Relaxed structures from a DFT study of benzene adsorbed on bare C54-TiSi2(001)

They can include metastable forms and reference structures, such as a clean host or a free molecule. Learned potentials proposed many of the starting structures, and made any amorphous part.

A slab (6 C, 6 H, 64 Si and 32 Ti atoms), relaxed in r2SCAN+rVV10 with the first 48 atoms held:
108
Lattice="12.5473 0 0 -1.763 12.492 0 0 0 27" pbc="T T F"
Si 4.962 0.254 5
Ti 2.242 0.781 5
Si 12.07 1.307 5
Si 9.447 1.816 5
Ti 6.727 2.342 5
Si 4.008 2.869 5
Si 1.384 3.377 5
Ti 11.212 3.904 5
Si 8.493 4.43 5
Si 5.869 4.939 5
Ti 3.15 5.465 5
Si 0.43 5.992 5
Si 10.354 6.5 5
Ti 7.635 7.027 5
Si 4.915 7.553 5
Si 2.292 8.062 5
Ti -0.428 8.588 5
Si 9.4 9.115 5
Si 6.776 9.623 5
Ti 4.057 10.15 5
Si 1.337 10.676 5
Si -1.286 11.184 5
Ti 8.542 11.711 5
Si 5.822 12.238 5
Ti 0 0 7.127
Si 9.828 0.527 7.127
Si 7.204 1.035 7.127
Ti 4.485 1.562 7.127
Si 1.765 2.088 7.127
Si 11.689 2.596 7.127
Ti 8.97 3.123 7.127
Si 6.25 3.65 7.127
Si 3.627 4.158 7.127
Ti 0.907 4.684 7.127
Si 10.735 5.211 7.127
Si 8.112 5.719 7.127
Ti 5.392 6.246 7.127
Si 2.673 6.773 7.127
Si 0.049 7.281 7.127
Ti 9.877 7.808 7.127
Si 7.157 8.334 7.127
Si 4.534 8.842 7.127
Ti 1.815 9.369 7.127
Si -0.905 9.896 7.127
Si 9.019 10.404 7.127
Ti 6.299 10.931 7.127
Si 3.58 11.457 7.127
Si 0.956 11.965 7.127
Ti 6.279 0 9.248
Ti 2.7 3.122 9.243
Si 9.873 4.201 9.244
Ti -0.876 6.244 9.248
Ti 8.088 9.368 9.248
Si 3.538 0.58 9.292
Si 0.901 1.084 9.279
Si 8.063 2.058 9.266
Si 5.432 2.542 9.288
Si -0.029 3.69 9.325
Si 4.485 5.179 9.261
Si 1.854 5.666 9.291
Si 8.933 6.828 9.286
Si 6.299 7.319 9.261
Ti 3.606 7.806 9.347
Si 0.91 8.296 9.265
Si 10.824 8.786 9.285
Si 5.354 9.947 9.292
Si 2.726 10.438 9.261
Ti 0.03 10.928 9.34
Si 9.893 11.416 9.253
Si 7.243 11.912 9.289
Ti 10.755 1.56 9.352
Ti 7.181 4.683 9.352
Si 10.241 3.11 11.345
Si 11.277 0.006 11.368
Ti 8.596 0.726 11.376
Si 7.72 3.162 11.413
Ti 5.044 3.864 11.384
Ti 9.328 5.516 11.381
Si 6.652 6.211 11.392
Si 4.142 6.29 11.396
Ti 1.442 6.973 11.392
Ti 5.765 8.641 11.391
Si 3.075 9.327 11.394
Si 0.564 9.415 11.396
Ti 10.43 10.097 11.384
Ti 2.175 11.753 11.389
Si -0.514 12.428 11.381
Si 5.847 1.182 11.469
Si 3.147 1.937 11.453
Ti 0.384 2.386 11.482
Si 2.302 4.313 11.454
Si -0.49 5.083 11.485
Si 11.235 7.438 11.459
Si 8.516 8.186 11.467
Si 7.694 10.538 11.485
Si 4.912 11.317 11.475
H 0.719 3.385 14.016
C 0.207 2.452 14.243
H 10.794 3.336 14.209
H 2.027 1.325 14.42
C 11.362 2.427 14.369
C 0.948 1.297 14.504
C 10.718 1.252 14.747
C 0.3 0.127 14.89
H 9.638 1.237 14.852
C 11.462 0.105 15.007
H -0.886 11.725 15.098
H 9.195 11.683 15.298

A slab (6 C, 6 H, 64 Si and 32 Ti atoms), relaxed in r2SCAN+rVV10 with the first 48 atoms held:
108
Lattice="12.5473 0 0 -1.763 12.492 0 0 0 27" pbc="T T F"
Si 4.962 0.254 5
Ti 2.242 0.781 5
Si 12.07 1.307 5
Si 9.447 1.816 5
Ti 6.727 2.342 5
Si 4.008 2.869 5
Si 1.384 3.377 5
Ti 11.212 3.904 5
Si 8.493 4.43 5
Si 5.869 4.939 5
Ti 3.15 5.465 5
Si 0.43 5.992 5
Si 10.354 6.5 5
Ti 7.635 7.027 5
Si 4.915 7.553 5
Si 2.292 8.062 5
Ti -0.428 8.588 5
Si 9.4 9.115 5
Si 6.776 9.623 5
Ti 4.057 10.15 5
Si 1.337 10.676 5
Si -1.286 11.184 5
Ti 8.542 11.711 5
Si 5.822 12.238 5
Ti 0 0 7.127
Si 9.828 0.527 7.127
Si 7.204 1.035 7.127
Ti 4.485 1.562 7.127
Si 1.765 2.088 7.127
Si 11.689 2.596 7.127
Ti 8.97 3.123 7.127
Si 6.25 3.65 7.127
Si 3.627 4.158 7.127
Ti 0.907 4.684 7.127
Si 10.735 5.211 7.127
Si 8.112 5.719 7.127
Ti 5.392 6.246 7.127
Si 2.673 6.773 7.127
Si 0.049 7.281 7.127
Ti 9.877 7.808 7.127
Si 7.157 8.334 7.127
Si 4.534 8.842 7.127
Ti 1.815 9.369 7.127
Si -0.905 9.896 7.127
Si 9.019 10.404 7.127
Ti 6.299 10.931 7.127
Si 3.58 11.457 7.127
Si 0.956 11.965 7.127
Ti 6.279 0 9.248
Ti 2.699 3.122 9.243
Si 9.873 4.202 9.245
Ti -0.877 6.245 9.247
Ti 8.088 9.368 9.248
Si 3.538 0.579 9.29
Si 0.901 1.084 9.279
Si 8.063 2.058 9.265
Si 5.431 2.542 9.288
Si -0.03 3.691 9.324
Si 4.485 5.179 9.261
Si 1.854 5.666 9.292
Si 8.933 6.828 9.286
Si 6.299 7.319 9.261
Ti 3.605 7.806 9.347
Si 0.91 8.296 9.264
Si 10.824 8.787 9.285
Si 5.354 9.947 9.292
Si 2.726 10.437 9.262
Ti 0.029 10.929 9.341
Si 9.893 11.416 9.253
Si 7.243 11.911 9.289
Ti 10.755 1.56 9.354
Ti 7.181 4.683 9.352
Si 10.238 3.11 11.346
Si 11.278 0.006 11.368
Ti 8.595 0.725 11.375
Si 3.147 1.933 11.447
Si 7.718 3.161 11.413
Ti 5.042 3.863 11.384
Ti 9.327 5.516 11.382
Si 6.65 6.21 11.392
Si 4.14 6.288 11.395
Ti 1.442 6.974 11.392
Ti 5.764 8.64 11.392
Si 3.076 9.328 11.395
Si 0.565 9.415 11.396
Ti 10.431 10.097 11.384
Ti 2.175 11.753 11.389
Si -0.513 12.431 11.384
Si 5.847 1.182 11.47
Ti 0.383 2.387 11.481
Si 2.299 4.309 11.458
Si -0.49 5.087 11.483
Si 11.234 7.44 11.458
Si 8.516 8.186 11.468
Si 7.694 10.537 11.486
Si 4.91 11.317 11.475
H 0.511 3.494 14.002
C 0.137 2.5 14.239
H 10.62 3.106 14.235
H 2.097 1.635 14.392
C 11.311 2.286 14.391
C 1.033 1.459 14.49
C 10.84 1.037 14.781
C 0.557 0.211 14.886
H 9.775 0.873 14.906
C 11.738 0.002 15.027
H -0.509 11.898 15.084
H 9.604 11.521 15.329

A slab (6 C, 6 H, 64 Si and 32 Ti atoms), relaxed in r2SCAN+rVV10 with the first 48 atoms held:
108
Lattice="12.5473 0 0 -1.763 12.492 0 0 0 27" pbc="T T F"
Si 4.962 0.254 5
Ti 2.242 0.781 5
Si 12.07 1.307 5
Si 9.447 1.816 5
Ti 6.727 2.342 5
Si 4.008 2.869 5
Si 1.384 3.377 5
Ti 11.212 3.904 5
Si 8.493 4.43 5
Si 5.869 4.939 5
Ti 3.15 5.465 5
Si 0.43 5.992 5
Si 10.354 6.5 5
Ti 7.635 7.027 5
Si 4.915 7.553 5
Si 2.292 8.062 5
Ti -0.428 8.588 5
Si 9.4 9.115 5
Si 6.776 9.623 5
Ti 4.057 10.15 5
Si 1.337 10.676 5
Si -1.286 11.184 5
Ti 8.542 11.711 5
Si 5.822 12.238 5
Ti 0 0 7.127
Si 9.828 0.527 7.127
Si 7.204 1.035 7.127
Ti 4.485 1.562 7.127
Si 1.765 2.088 7.127
Si 11.689 2.596 7.127
Ti 8.97 3.123 7.127
Si 6.25 3.65 7.127
Si 3.627 4.158 7.127
Ti 0.907 4.684 7.127
Si 10.735 5.211 7.127
Si 8.112 5.719 7.127
Ti 5.392 6.246 7.127
Si 2.673 6.773 7.127
Si 0.049 7.281 7.127
Ti 9.877 7.808 7.127
Si 7.157 8.334 7.127
Si 4.534 8.842 7.127
Ti 1.815 9.369 7.127
Si -0.905 9.896 7.127
Si 9.019 10.404 7.127
Ti 6.299 10.931 7.127
Si 3.58 11.457 7.127
Si 0.956 11.965 7.127
Ti 6.27 0 9.249
Si 8.078 2.04 9.246
Ti 2.7 3.125 9.248
Ti -0.879 6.245 9.245
Ti 8.091 9.37 9.241
Si 3.537 0.58 9.291
Si 0.908 1.072 9.263
Ti 10.759 1.563 9.338
Si 5.425 2.545 9.291
Si -0.043 3.703 9.292
Si 9.877 4.201 9.286
Si 4.484 5.184 9.264
Si 1.852 5.667 9.288
Si 8.942 6.808 9.319
Si 6.298 7.322 9.252
Ti 3.602 7.808 9.349
Si 0.906 8.303 9.26
Si 10.82 8.789 9.291
Si 5.354 9.95 9.288
Si 2.722 10.442 9.262
Ti 0.025 10.931 9.348
Si 9.876 11.424 9.262
Si 7.245 11.911 9.288
Ti 7.176 4.686 9.354
Si 7.688 3.124 11.349
Si 11.285 0.053 11.392
Ti 8.604 0.723 11.387
Ti 0.361 2.389 11.397
Si 10.212 3.041 11.395
Ti 5.017 3.856 11.378
Si 6.659 6.238 11.369
Si 4.143 6.293 11.406
Ti 1.461 6.987 11.384
Ti 5.76 8.644 11.386
Si 3.075 9.333 11.394
Si 0.561 9.412 11.395
Ti 10.413 10.105 11.389
Ti 2.177 11.761 11.39
Si -0.511 12.451 11.395
Si 5.859 1.165 11.487
Si 3.099 1.947 11.473
Si 2.272 4.307 11.469
Si -0.428 5.061 11.451
Ti 9.349 5.509 11.486
Si 11.252 7.441 11.453
Si 8.504 8.193 11.456
Si 7.675 10.55 11.464
Si 4.928 11.308 11.467
H 10.223 4.883 14.018
H 8.282 3.357 14.284
C 9.24 5.285 14.254
C 8.151 4.423 14.431
H 9.935 7.315 14.371
C 9.085 6.653 14.484
C 6.919 4.931 14.823
C 7.847 7.159 14.876
H 6.077 4.262 14.968
C 6.768 6.299 15.04
H 7.73 8.222 15.047
H 5.803 6.692 15.34

A slab (6 C, 6 H, 64 Si and 32 Ti atoms), relaxed in rev-vdW-DF2 with the first 48 atoms held:
108
Lattice="12.6175 0 0 -1.7729 12.5619 0 0 0 27.1512" pbc="T T F"
Si 4.99 0.255 5.028
Ti 2.255 0.785 5.028
Si 12.138 1.314 5.028
Si 9.5 1.826 5.028
Ti 6.765 2.355 5.028
Si 4.03 2.885 5.028
Si 1.392 3.396 5.028
Ti 11.275 3.926 5.028
Si 8.541 4.455 5.028
Si 5.902 4.967 5.028
Ti 3.168 5.496 5.028
Si 0.432 6.026 5.028
Si 10.412 6.536 5.028
Ti 7.678 7.066 5.028
Si 4.942 7.595 5.028
Si 2.305 8.107 5.028
Ti -0.43 8.636 5.028
Si 9.453 9.166 5.028
Si 6.814 9.677 5.028
Ti 4.08 10.207 5.028
Si 1.344 10.736 5.028
Si -1.293 11.247 5.028
Ti 8.59 11.777 5.028
Si 5.855 12.306 5.028
Ti 0 0 7.167
Si 9.883 0.53 7.167
Si 7.244 1.041 7.167
Ti 4.51 1.571 7.167
Si 1.775 2.1 7.167
Si 11.755 2.611 7.167
Ti 9.02 3.141 7.167
Si 6.285 3.67 7.167
Si 3.647 4.181 7.167
Ti 0.912 4.71 7.167
Si 10.795 5.24 7.167
Si 8.157 5.751 7.167
Ti 5.422 6.281 7.167
Si 2.688 6.811 7.167
Si 0.049 7.322 7.167
Ti 9.932 7.852 7.167
Si 7.197 8.381 7.167
Si 4.559 8.892 7.167
Ti 1.825 9.421 7.167
Si -0.91 9.951 7.167
Si 9.069 10.462 7.167
Ti 6.334 10.992 7.167
Si 3.6 11.521 7.167
Si 0.961 12.032 7.167
Ti 6.315 -0.001 9.3
Si 3.566 0.576 9.339
Si 0.903 1.082 9.334
Si 8.113 2.076 9.316
Si 5.456 2.558 9.336
Ti 2.716 3.139 9.294
Si 9.925 4.218 9.299
Si 4.515 5.214 9.312
Si 1.857 5.702 9.34
Ti -0.882 6.279 9.3
Si 8.99 6.862 9.336
Si 6.332 7.353 9.314
Si 0.919 8.349 9.317
Si 10.879 8.838 9.335
Ti 8.134 9.42 9.301
Si 5.392 9.998 9.342
Si 2.739 10.488 9.313
Si 9.953 11.484 9.305
Si 7.278 11.98 9.337
Ti 10.817 1.569 9.399
Si -0.021 3.709 9.375
Ti 7.221 4.708 9.396
Ti 3.627 7.849 9.391
Ti 0.03 10.989 9.383
Si 11.339 0.024 11.433
Ti 8.635 0.737 11.425
Si 10.303 3.108 11.416
Ti 5.059 3.889 11.435
Ti 9.391 5.541 11.437
Ti 1.444 7.022 11.446
Ti 5.803 8.678 11.446
Ti 10.481 10.159 11.438
Ti 2.202 11.81 11.442
Si 5.867 1.196 11.533
Si 3.179 1.927 11.504
Ti 0.399 2.394 11.535
Si 7.752 3.195 11.476
Si 2.291 4.354 11.508
Si -0.472 5.107 11.548
Si 6.698 6.225 11.457
Si 4.158 6.342 11.462
Si 11.288 7.488 11.524
Si 8.577 8.225 11.532
Si 3.101 9.357 11.46
Si 0.56 9.49 11.461
Si 7.711 10.607 11.546
Si 4.962 11.37 11.536
Si -0.5 12.481 11.45
H 0.658 3.475 14.055
C 0.291 2.468 14.282
H 10.825 3.051 14.266
H 2.273 1.624 14.447
C 11.531 2.233 14.42
C 1.202 1.433 14.54
C 11.073 0.969 14.805
C 0.74 0.174 14.931
H 10.002 0.788 14.918
H -0.322 11.934 15.137
C 10.213 12.506 15.06
H 9.851 11.52 15.36

A slab (6 C, 6 H, 64 Si and 32 Ti atoms), relaxed in vdW-DF2 with the first 48 atoms held:
108
Lattice="12.8861 0 0 -1.8106 12.8293 0 0 0 27.729" pbc="T T F"
Si 5.096 0.261 5.135
Ti 2.303 0.802 5.135
Si 12.396 1.342 5.135
Si 9.702 1.865 5.135
Ti 6.909 2.405 5.135
Si 4.116 2.946 5.135
Si 1.421 3.468 5.135
Ti 11.515 4.009 5.135
Si 8.722 4.55 5.135
Si 6.028 5.072 5.135
Ti 3.235 5.613 5.135
Si 0.442 6.154 5.135
Si 10.634 6.676 5.135
Ti 7.841 7.217 5.135
Si 5.048 7.757 5.135
Si 2.354 8.28 5.135
Ti -0.44 8.82 5.135
Si 9.654 9.361 5.135
Si 6.959 9.883 5.135
Ti 4.166 10.424 5.135
Si 1.373 10.964 5.135
Si -1.321 11.486 5.135
Ti 8.773 12.027 5.135
Si 5.979 12.568 5.135
Ti 0 0 7.319
Si 10.093 0.541 7.319
Si 7.399 1.063 7.319
Ti 4.606 1.604 7.319
Si 1.813 2.144 7.319
Si 12.005 2.666 7.319
Ti 9.212 3.207 7.319
Si 6.419 3.749 7.319
Si 3.725 4.27 7.319
Ti 0.931 4.811 7.319
Si 11.025 5.352 7.319
Si 8.331 5.873 7.319
Ti 5.538 6.415 7.319
Si 2.745 6.956 7.319
Si 0.05 7.478 7.319
Ti 10.144 8.019 7.319
Si 7.35 8.559 7.319
Si 4.656 9.081 7.319
Ti 1.864 9.622 7.319
Si -0.929 10.163 7.319
Si 9.262 10.685 7.319
Ti 6.469 11.226 7.319
Si 3.677 11.766 7.319
Si 0.982 12.288 7.319
Si 10.057 4.369 9.429
Si 10.205 11.757 9.449
Si 3.66 0.542 9.469
Ti 10.995 1.65 9.547
Si 8.221 2.202 9.517
Si 5.629 2.598 9.549
Ti 2.797 3.201 9.521
Si 0.116 3.699 9.469
Si 4.611 5.397 9.478
Si 1.802 5.865 9.54
Si 9.147 7.057 9.491
Si 6.51 7.387 9.516
Ti 3.691 8.028 9.506
Si 11.1 9.035 9.464
Si 5.659 10.127 9.496
Si 2.687 10.68 9.483
Si 7.289 12.339 9.479
Si 0.872 1.049 9.553
Ti 7.399 4.781 9.58
Ti 11.971 6.389 9.586
Si 0.946 8.584 9.56
Ti 8.3 9.656 9.569
Ti 0.003 11.229 9.566
Ti 4.62 12.784 9.616
Si 4.151 10.266 11.349
Si 11.407 3.77 11.382
Si 8.902 12.362 11.423
Ti 4.872 3.974 11.532
Ti 8.502 0.771 11.619
Si 3.232 1.612 11.615
Ti 9.622 5.766 11.611
Si 4.064 6.553 11.624
Ti 6.157 8.706 11.628
Ti 10.684 10.439 11.575
Ti 2.246 12.034 11.622
Ti 0.742 2.517 11.725
Si 2.269 4.708 11.662
Si 6.558 6.079 11.721
Ti 1.308 7.168 11.683
Si 11.524 8 11.657
Si 0.744 9.759 11.719
Si -0.752 12.734 11.696
Si 8.838 3.31 11.759
Si 9.028 8.285 11.754
Si 5.686 1.526 11.876
Si 8.098 10.302 12.503
Si -0.792 5.875 12.551
Si 4.685 12.299 12.637
H 11.19 2.878 14.371
H 0.687 3.602 14.375
C 11.967 2.173 14.638
C 0.43 2.573 14.612
C 11.63 0.875 15.038
C 1.436 1.672 15.006
H 2.473 1.986 15.005
H 10.592 0.566 15.056
C 1.093 0.375 15.406
C 10.825 12.808 15.419
H 10.562 11.802 15.724
H 0.056 12.508 15.705

A slab (6 C, 6 H, 64 Si and 32 Ti atoms), relaxed in optB88-vdW with the first 48 atoms held:
108
Lattice="12.6778 0 0 -1.7814 12.6219 0 0 0 27.2808" pbc="T T F"
Si 5.014 0.257 5.052
Ti 2.265 0.789 5.052
Si 12.195 1.321 5.052
Si 9.545 1.835 5.052
Ti 6.797 2.366 5.052
Si 4.05 2.899 5.052
Si 1.398 3.412 5.052
Ti 11.329 3.945 5.052
Si 8.581 4.476 5.052
Si 5.93 4.99 5.052
Ti 3.183 5.522 5.052
Si 0.434 6.054 5.052
Si 10.462 6.568 5.052
Ti 7.714 7.1 5.052
Si 4.966 7.632 5.052
Si 2.316 8.146 5.052
Ti -0.433 8.677 5.052
Si 9.498 9.21 5.052
Si 6.847 9.723 5.052
Ti 4.099 10.256 5.052
Si 1.351 10.787 5.052
Si -1.299 11.3 5.052
Ti 8.631 11.833 5.052
Si 5.883 12.365 5.052
Ti 0 0 7.201
Si 9.93 0.532 7.201
Si 7.279 1.046 7.201
Ti 4.532 1.578 7.201
Si 1.783 2.11 7.201
Si 11.811 2.623 7.201
Ti 9.063 3.156 7.201
Si 6.315 3.688 7.201
Si 3.665 4.201 7.201
Ti 0.916 4.733 7.201
Si 10.847 5.265 7.201
Si 8.196 5.779 7.201
Ti 5.448 6.311 7.201
Si 2.701 6.843 7.201
Si 0.049 7.357 7.201
Ti 9.98 7.889 7.201
Si 7.231 8.421 7.201
Si 4.581 8.934 7.201
Ti 1.834 9.466 7.201
Si -0.914 9.999 7.201
Si 9.113 10.512 7.201
Ti 6.364 11.045 7.201
Si 3.617 11.576 7.201
Si 0.966 12.089 7.201
Si 8.126 2.125 9.341
Si 5.466 2.587 9.336
Ti 2.714 3.167 9.326
Si 9.989 4.197 9.321
Si 4.525 5.287 9.336
Ti -0.863 6.3 9.328
Si 9.051 6.874 9.34
Si 6.389 7.342 9.34
Si 2.636 10.586 9.314
Si 10.089 11.504 9.31
Si 3.541 0.602 9.363
Si 0.891 1.082 9.409
Ti 10.866 1.57 9.402
Si -0.016 3.712 9.427
Ti 7.256 4.729 9.399
Si 1.855 5.747 9.387
Ti 3.644 7.894 9.407
Si 0.943 8.409 9.399
Si 10.971 8.85 9.357
Si 5.56 9.976 9.361
Ti 0.021 11.046 9.442
Si 7.195 12.105 9.367
Ti 8.196 9.473 9.455
Ti 4.547 12.606 9.465
Si 3.929 10.036 11.232
Si 8.891 12.117 11.291
Si 10.429 3.064 11.422
Ti 5.023 3.958 11.412
Ti 9.471 5.504 11.425
Ti 8.541 0.828 11.453
Si 5.631 1.479 11.544
Si 3.12 1.855 11.507
Si 7.838 3.304 11.496
Si 2.314 4.411 11.525
Si 6.669 6.143 11.479
Si 4.086 6.414 11.476
Ti 1.327 7.003 11.514
Si 11.373 7.572 11.541
Si 8.884 8.004 11.542
Ti 5.997 8.626 11.473
Si 0.882 9.607 11.518
Ti 10.564 10.151 11.464
Ti 2.184 11.927 11.488
Si -0.882 12.489 11.495
Ti 0.51 2.473 11.633
Si -0.526 5.127 11.585
Si 7.992 10.072 12.233
Si 4.748 12.057 12.272
H 10.969 3.18 14.208
H 0.764 3.477 14.158
C 0.334 2.488 14.333
C 11.617 2.322 14.372
C 1.172 1.405 14.64
H 2.251 1.539 14.624
H 9.988 0.951 14.732
C 11.069 1.078 14.697
C 11.909 0.006 14.998
C 0.618 0.169 14.976
H 9.698 11.66 15.248
H -0.513 11.952 15.217

The free adsorbate (6 C and 6 H atoms), relaxed in optB88-vdW:
12
pbc="F F F"
C 0.09 1.39 -0.072
C 1.25 0.617 -0.035
C 1.16 -0.773 0.037
C -0.09 -1.39 0.073
C -1.25 -0.616 0.036
C -1.16 0.773 -0.036
H 0.161 2.474 -0.13
H 2.226 1.097 -0.064
H 2.065 -1.376 0.066
H -0.161 -2.474 0.129
H -2.226 -1.097 0.063
H -2.065 1.376 -0.066

A slab (64 Si and 32 Ti atoms), relaxed in vdW-DF2 with the first 48 atoms held:
96
Lattice="12.8861 0 0 -1.8106 12.8293 0 0 0 27.729" pbc="T T F"
Si 5.096 0.261 5.135
Ti 2.303 0.802 5.135
Si 12.396 1.342 5.135
Si 9.702 1.865 5.135
Ti 6.909 2.405 5.135
Si 4.116 2.946 5.135
Si 1.421 3.468 5.135
Ti 11.515 4.009 5.135
Si 8.722 4.55 5.135
Si 6.028 5.072 5.135
Ti 3.235 5.613 5.135
Si 0.442 6.154 5.135
Si 10.634 6.676 5.135
Ti 7.841 7.217 5.135
Si 5.048 7.757 5.135
Si 2.354 8.28 5.135
Ti -0.44 8.82 5.135
Si 9.654 9.361 5.135
Si 6.959 9.883 5.135
Ti 4.166 10.424 5.135
Si 1.373 10.964 5.135
Si -1.321 11.486 5.135
Ti 8.773 12.027 5.135
Si 5.979 12.568 5.135
Ti 0 0 7.319
Si 10.093 0.541 7.319
Si 7.399 1.063 7.319
Ti 4.606 1.604 7.319
Si 1.813 2.144 7.319
Si 12.005 2.666 7.319
Ti 9.212 3.207 7.319
Si 6.419 3.749 7.319
Si 3.725 4.27 7.319
Ti 0.931 4.811 7.319
Si 11.025 5.352 7.319
Si 8.331 5.873 7.319
Ti 5.538 6.415 7.319
Si 2.745 6.956 7.319
Si 0.05 7.478 7.319
Ti 10.144 8.019 7.319
Si 7.35 8.559 7.319
Si 4.656 9.081 7.319
Ti 1.864 9.622 7.319
Si -0.929 10.163 7.319
Si 9.262 10.685 7.319
Ti 6.469 11.226 7.319
Si 3.677 11.766 7.319
Si 0.982 12.288 7.319
Si 10.074 4.36 9.44
Si 3.665 0.541 9.472
Ti 10.997 1.646 9.543
Si 8.216 2.198 9.513
Ti 2.787 3.202 9.527
Si 0.082 3.709 9.451
Si 4.613 5.394 9.48
Si 1.806 5.866 9.54
Si 9.146 7.055 9.491
Si 6.513 7.383 9.516
Ti 3.694 8.029 9.502
Si 11.101 9.036 9.467
Si 5.662 10.121 9.495
Si 2.685 10.678 9.482
Si 10.204 11.755 9.452
Si 7.287 12.338 9.479
Si 0.869 1.032 9.553
Si 5.627 2.596 9.552
Ti 7.403 4.778 9.579
Ti 11.972 6.397 9.581
Si 0.945 8.585 9.556
Ti 8.301 9.655 9.572
Ti 0 11.235 9.58
Ti 4.621 12.782 9.614
Si 4.152 10.258 11.345
Si 8.884 12.339 11.418
Si 11.355 3.697 11.464
Ti 4.864 3.968 11.536
Ti 8.502 0.777 11.624
Si 3.223 1.581 11.639
Ti 0.766 2.566 11.63
Ti 9.628 5.759 11.605
Si 4.06 6.556 11.621
Ti 6.157 8.697 11.63
Ti 10.691 10.443 11.582
Ti 2.248 12.023 11.625
Si 2.284 4.737 11.686
Si 6.548 6.069 11.725
Ti 1.303 7.174 11.679
Si 11.521 7.994 11.656
Si 0.746 9.757 11.715
Si 8.802 3.318 11.758
Si 9.034 8.277 11.759
Si -0.747 12.783 11.752
Si 5.681 1.515 11.872
Si -0.78 5.845 12.513
Si 8.095 10.285 12.504
Si 4.694 12.29 12.623

A slab (64 Si and 32 Ti atoms), relaxed in optB88-vdW with the first 48 atoms held:
96
Lattice="12.6778 0 0 -1.7814 12.6219 0 0 0 27.2808" pbc="T T F"
Si 5.014 0.257 5.052
Ti 2.265 0.789 5.052
Si 12.195 1.321 5.052
Si 9.545 1.835 5.052
Ti 6.797 2.366 5.052
Si 4.05 2.899 5.052
Si 1.398 3.412 5.052
Ti 11.329 3.945 5.052
Si 8.581 4.476 5.052
Si 5.93 4.99 5.052
Ti 3.183 5.522 5.052
Si 0.434 6.054 5.052
Si 10.462 6.568 5.052
Ti 7.714 7.1 5.052
Si 4.966 7.632 5.052
Si 2.316 8.146 5.052
Ti -0.433 8.677 5.052
Si 9.498 9.21 5.052
Si 6.847 9.723 5.052
Ti 4.099 10.256 5.052
Si 1.351 10.787 5.052
Si -1.299 11.3 5.052
Ti 8.631 11.833 5.052
Si 5.883 12.365 5.052
Ti 0 0 7.201
Si 9.93 0.532 7.201
Si 7.279 1.046 7.201
Ti 4.532 1.578 7.201
Si 1.783 2.11 7.201
Si 11.811 2.623 7.201
Ti 9.063 3.156 7.201
Si 6.315 3.688 7.201
Si 3.665 4.201 7.201
Ti 0.916 4.733 7.201
Si 10.847 5.265 7.201
Si 8.196 5.779 7.201
Ti 5.448 6.311 7.201
Si 2.701 6.843 7.201
Si 0.049 7.357 7.201
Ti 9.98 7.889 7.201
Si 7.231 8.421 7.201
Si 4.581 8.934 7.201
Ti 1.834 9.466 7.201
Si -0.914 9.999 7.201
Si 9.113 10.512 7.201
Ti 6.364 11.045 7.201
Si 3.617 11.576 7.201
Si 0.966 12.089 7.201
Si 8.124 2.123 9.34
Si 5.46 2.593 9.339
Ti 2.701 3.166 9.326
Si 9.99 4.184 9.339
Si 4.522 5.283 9.338
Ti -0.868 6.301 9.325
Si 9.051 6.874 9.339
Si 6.386 7.344 9.34
Si 2.637 10.591 9.311
Si 10.093 11.496 9.31
Si 3.541 0.611 9.365
Si 0.895 1.057 9.399
Ti 10.87 1.571 9.41
Si -0.025 3.722 9.389
Ti 7.255 4.733 9.397
Si 1.857 5.747 9.39
Ti 3.641 7.896 9.407
Si 0.939 8.409 9.399
Si 10.971 8.854 9.364
Si 5.549 9.979 9.364
Si 7.181 12.108 9.364
Ti 8.189 9.477 9.458
Ti 0.025 11.045 9.456
Ti 4.54 12.612 9.458
Si 3.89 10.012 11.25
Si 8.838 12.072 11.252
Ti 5.029 3.96 11.424
Ti 9.479 5.507 11.426
Ti 8.531 0.838 11.469
Si 5.63 1.471 11.539
Si 3.124 1.883 11.532
Ti 0.502 2.474 11.521
Si 10.42 3.051 11.474
Si 7.836 3.313 11.48
Si 6.673 6.153 11.479
Si 4.089 6.415 11.472
Ti 1.329 6.999 11.519
Si 11.382 7.574 11.536
Si 8.883 7.999 11.537
Ti 5.981 8.629 11.471
Si 0.914 9.597 11.521
Ti 10.559 10.152 11.483
Ti 2.177 11.935 11.485
Si -0.876 12.498 11.523
Si 2.332 4.378 11.552
Si -0.503 5.094 11.555
Si 7.983 10.049 12.249
Si 4.75 12.039 12.245
